Crystal record: LaPtBiO6 (P312)

LaPtBiO6 was derived from LaPtSbO6 (P312; itself a constructed crystal) by replacing Sb by Bi.

Structure relaxed by r2SCAN in our DFT code. Also run on that structure: G0W0@HSE06 (VASP). Relaxed separately: PBEsol (VASP).

Computing times, on virtual CPUs of a shared AMD EPYC server
Method | k-points | One run
r2SCAN (our DFT code) | 6×6×5 | 52 s on 1 CPU
PBEsol (VASP) | 6×6×5 | not given
r2SCAN (our DFT code, second run) | 6×6×5 | 28 s on 1 CPU
OFR2 (VASP) | 6×6×5 | not given
HISS (our DFT code) | 3×3×3 | 58 s on 1 CPU
HSE06 (VASP) | 3×3×3 | not given
G0W0@HSE06 (VASP) | 3×3×3 | not given
QSGW (VASP) | 2×2×2 | not given
G0W0+BSE (VASP) | 6×6×5 | not given
One run is the wall time to compute the 9-atom cell from scratch, at fixed geometry with those k-points, plus any analysis of its bands, orbitals and charges, which differs between methods. Semilocal runs correct the energies, forces and stresses of HISS (our DFT code) and HSE06 (VASP) for a coarse k-mesh, and a single run's time leaves them out. The time of a method with +BSE in its name includes its semilocal bands and screening, but not the run whose gap it borrows.

The G0W0@HSE06 k-mesh misses a band edge, which was reached by a step of 0.21 eV along the r2SCAN bands. Spin-orbit coupling is left out of the properties listed below, though the crystal holds Bi and Pt.

Band gap (eV): r2SCAN gives 1.61, G0W0@HSE06 gives 3.17, PBEsol gives 1.04
Formation energy (eV/atom): r2SCAN gives −1.690, PBEsol gives −1.637
Volume per atom (Å³): r2SCAN gives 14.63, PBEsol gives 14.49
Mean static permittivity: r2SCAN gives 14.9, PBEsol gives 15.9
Bulk modulus (GPa): PBEsol gives 132
Harmonic-mean electron mass (m_e): r2SCAN gives 0.949, PBEsol gives 0.949

In r2SCAN the gap is indirect; the valence edge is mainly O p and Pt d. QSGW tends to overestimate gaps. The self-consistent QSGW in the program VASP gives a band gap of 3.42 eV. The hybrid HISS in our DFT code disagrees on the band gap, giving 3.97 eV.

At 0 K, r2SCAN finds no imaginary vibration at the zone centre.

{"space_group": "P312 (No. 149)", "abc_angstrom": [5.424, 5.424, 5.169], "angles": [90, 90, 120], "sites": [["O", "6l", 0.0185, 0.3691, 0.2843], ["Bi", "1f", 0.6667, 0.3333, 0.5], ["La", "1a", 0, 0, 0], ["Pt", "1d", 0.3333, 0.6667, 0.5]]}